Relaxed structures: Fm-3m Ag(111) on R-3m B(01-12)

10 cells of Ag(111) on 3 of B(01-12), with [1-21] along [01-1-1]; the film is strained by +1.8% and +0.7% in the plane and −0.8% along its normal. The learned potential PET-MAD placed the film on the substrate, for up to three pairs of terminations. DFT then relaxed up to 6 Å on each side of the interface, with the rest of the substrate held and the rest of the film rigid, and the same atoms of each slab alone.

The interface (Ag50B180), relaxed in r2SCAN+rVV10:
230
Lattice="0 5.0373 0 -14.688 0 0 0 0 40.96" pbc="T T F"
B -12.238 2.429 6.551
B -7.342 2.429 6.551
B -2.446 2.429 6.551
B -13.049 3.79 6.902
B -11.43 3.792 6.897
B -8.153 3.79 6.902
B -6.534 3.792 6.897
B -3.257 3.79 6.902
B -1.638 3.792 6.897
B -13.807 2.325 7.446
B -10.674 2.328 7.443
B -8.911 2.325 7.446
B -5.778 2.328 7.443
B -4.015 2.325 7.446
B -0.882 2.328 7.443
B -12.24 1.377 7.89
B -7.344 1.377 7.89
B -2.448 1.377 7.89
B -12.239 4.796 8.002
B -7.343 4.796 8.002
B -2.447 4.796 8.002
B -13.704 3.832 8.492
B -10.777 3.833 8.49
B -8.808 3.832 8.492
B -5.881 3.833 8.49
B -3.912 3.832 8.492
B -0.985 3.833 8.49
B -13.105 2.267 9.119
B -11.375 2.269 9.117
B -8.209 2.267 9.119
B -6.479 2.269 9.117
B -3.313 2.267 9.119
B -1.583 2.269 9.117
B -12.241 3.778 9.5
B -7.345 3.778 9.5
B -2.449 3.778 9.5
B -9.793 4.814 9.88
B -4.897 4.814 9.88
B -0.001 4.814 9.88
B -13.814 1.282 10.269
B -10.664 1.284 10.267
B -8.918 1.282 10.269
B -5.768 1.284 10.267
B -4.022 1.282 10.269
B -0.872 1.284 10.267
B -13.245 4.736 10.914
B -11.235 4.736 10.914
B -8.349 4.736 10.914
B -6.339 4.736 10.914
B -3.453 4.736 10.914
B -1.443 4.736 10.914
B -9.792 3.766 11.363
B -4.896 3.766 11.363
B 0 3.766 11.363
B -9.792 2.107 11.503
B -4.896 2.107 11.503
B 0 2.107 11.503
B -13.245 1.138 11.952
B -11.235 1.138 11.952
B -8.349 1.138 11.952
B -6.339 1.138 11.952
B -3.453 1.138 11.952
B -1.443 1.138 11.952
B -13.817 4.613 12.612
B -10.663 4.613 12.612
B -8.921 4.613 12.612
B -5.767 4.613 12.612
B -4.025 4.613 12.612
B -0.871 4.613 12.612
B -9.792 1.101 12.983
B -4.896 1.101 12.983
B 0 1.101 12.983
B -12.24 2.114 13.392
B -7.344 2.114 13.392
B -2.448 2.114 13.392
B -13.111 3.64 13.764
B -11.369 3.64 13.764
B -8.215 3.64 13.764
B -6.473 3.64 13.764
B -3.319 3.64 13.764
B -1.577 3.64 13.764
B -13.683 2.078 14.424
B -10.797 2.078 14.424
B -8.787 2.078 14.424
B -5.901 2.078 14.424
B -3.891 2.078 14.424
B -1.005 2.078 14.424
B -12.24 1.108 14.872
B -7.344 1.108 14.872
B -2.448 1.108 14.872
B -12.24 4.487 15.013
B -7.344 4.487 15.013
B -2.448 4.487 15.013
B -13.683 3.517 15.461
B -10.797 3.517 15.461
B -8.787 3.517 15.461
B -5.901 3.517 15.461
B -3.891 3.517 15.461
B -1.005 3.517 15.461
B -13.111 1.955 16.121
B -11.369 1.955 16.121
B -8.215 1.955 16.121
B -6.473 1.955 16.121
B -3.319 1.955 16.121
B -1.577 1.955 16.121
B -12.24 3.481 16.492
B -7.344 3.481 16.492
B -2.448 3.481 16.492
B -9.792 4.494 16.902
B -4.896 4.494 16.902
B 0 4.494 16.902
B -13.817 0.982 17.273
B -10.663 0.982 17.273
B -8.921 0.982 17.273
B -5.767 0.982 17.273
B -4.025 0.982 17.273
B -0.871 0.982 17.273
B -13.245 4.457 17.933
B -11.235 4.457 17.933
B -8.349 4.457 17.933
B -6.339 4.457 17.933
B -3.453 4.457 17.933
B -1.443 4.457 17.933
B -9.792 3.488 18.382
B -4.896 3.488 18.382
B 0 3.488 18.382
B -9.792 1.828 18.522
B -4.896 1.828 18.522
B 0 1.828 18.522
B -13.243 0.856 18.975
B -11.237 0.856 18.976
B -8.348 0.859 18.976
B -6.34 0.859 18.973
B -3.453 0.859 18.972
B -1.444 0.86 18.974
B -13.817 4.33 19.626
B -10.664 4.328 19.628
B -8.923 4.334 19.622
B -5.768 4.334 19.62
B -4.028 4.336 19.619
B -0.871 4.335 19.621
B -9.793 0.818 20.008
B -4.897 0.821 20
B 0.001 0.819 20.006
B -12.24 1.827 20.43
B -7.345 1.84 20.422
B -2.453 1.841 20.414
B -13.099 3.353 20.776
B -11.381 3.352 20.781
B -8.207 3.362 20.77
B -6.485 3.361 20.764
B -3.312 3.363 20.761
B -1.592 3.364 20.762
B -13.697 1.795 21.443
B -5.889 1.807 21.428
B -3.904 1.807 21.424
B -1.008 1.814 21.439
B -10.791 1.791 21.453
B -8.789 1.809 21.453
B -12.246 0.831 21.94
B -7.33 0.856 21.933
B -2.463 0.856 21.925
B -12.243 4.223 22.028
B -7.341 4.25 21.997
B -2.454 4.249 21.995
B -13.793 3.298 22.432
B -10.696 3.292 22.444
B -8.874 3.311 22.433
B -5.796 3.31 22.422
B -3.996 3.309 22.42
B -0.924 3.316 22.421
B -13.123 1.779 23.125
B -11.395 1.785 23.127
B -8.186 1.808 23.135
B -6.462 1.809 23.118
B -3.323 1.809 23.109
B -1.601 1.81 23.119
B -7.323 3.29 23.426
B -2.468 3.286 23.427
B -12.252 3.251 23.468
Ag -0.282 0.352 24.422
Ag -9.276 0.256 24.601
Ag -4.838 2.233 24.947
Ag -6.36 4.982 24.936
Ag -3.264 4.989 24.96
Ag -12.146 0.095 25.051
Ag -10.677 2.606 25.223
Ag -13.66 2.681 25.281
Ag -1.801 2.595 25.428
Ag -7.84 2.597 25.451
Ag -4.823 4.264 27.34
Ag -10.667 4.338 27.409
Ag -13.651 4.362 27.444
Ag -12.163 1.793 27.536
Ag -6.237 1.768 27.515
Ag -3.401 1.765 27.51
Ag -7.761 4.391 27.473
Ag -1.876 4.379 27.472
Ag -9.281 1.78 27.561
Ag -0.372 1.786 27.558
Ag -13.634 0.986 29.817
Ag -10.697 0.986 29.817
Ag -7.759 0.986 29.817
Ag -4.822 0.986 29.817
Ag -1.884 0.986 29.817
Ag -12.165 3.505 29.817
Ag -9.228 3.505 29.817
Ag -6.29 3.505 29.817
Ag -3.353 3.505 29.817
Ag -0.415 3.505 29.817
Ag -12.164 0.147 32.144
Ag -9.227 0.147 32.144
Ag -6.289 0.147 32.144
Ag -3.352 0.147 32.144
Ag -0.414 0.147 32.144
Ag -13.633 2.666 32.144
Ag -10.696 2.666 32.144
Ag -7.758 2.666 32.144
Ag -4.82 2.666 32.144
Ag -1.883 2.666 32.144
Ag -12.164 1.832 34.479
Ag -9.227 1.832 34.479
Ag -6.289 1.832 34.479
Ag -3.352 1.832 34.479
Ag -0.414 1.832 34.479
Ag -13.633 4.351 34.479
Ag -10.696 4.351 34.479
Ag -7.758 4.351 34.479
Ag -4.82 4.351 34.479
Ag -1.883 4.351 34.479

The strained slab of Fm-3m Ag(111) alone (Ag50), relaxed in r2SCAN+rVV10:
50
Lattice="0 5.0373 0 -14.688 0 0 0 0 22.4" pbc="T T F"
Ag -12.181 0.088 6.575
Ag -9.244 0.088 6.575
Ag -6.305 0.089 6.576
Ag -3.369 0.089 6.576
Ag -0.431 0.087 6.575
Ag -13.649 2.606 6.576
Ag -10.713 2.606 6.575
Ag -7.775 2.607 6.577
Ag -4.837 2.608 6.575
Ag -1.899 2.607 6.577
Ag -12.18 1.784 8.883
Ag -9.242 1.784 8.882
Ag -6.304 1.785 8.883
Ag -3.367 1.785 8.883
Ag -0.429 1.784 8.882
Ag -13.648 4.303 8.882
Ag -10.711 4.303 8.882
Ag -7.773 4.304 8.882
Ag -4.835 4.303 8.883
Ag -1.898 4.304 8.882
Ag -13.648 0.961 11.197
Ag -10.71 0.961 11.197
Ag -7.772 0.961 11.197
Ag -4.835 0.961 11.197
Ag -1.897 0.961 11.197
Ag -12.179 3.48 11.197
Ag -9.241 3.48 11.197
Ag -6.303 3.48 11.197
Ag -3.366 3.48 11.197
Ag -0.428 3.48 11.197
Ag -12.178 0.122 13.524
Ag -9.24 0.122 13.524
Ag -6.302 0.122 13.524
Ag -3.365 0.122 13.524
Ag -0.427 0.122 13.524
Ag -13.646 2.641 13.524
Ag -10.709 2.641 13.524
Ag -7.771 2.641 13.524
Ag -4.834 2.641 13.524
Ag -1.896 2.641 13.524
Ag -12.178 1.807 15.859
Ag -9.24 1.807 15.859
Ag -6.302 1.807 15.859
Ag -3.365 1.807 15.859
Ag -0.427 1.807 15.859
Ag -13.646 4.326 15.859
Ag -10.709 4.326 15.859
Ag -7.771 4.326 15.859
Ag -4.834 4.326 15.859
Ag -1.896 4.326 15.859
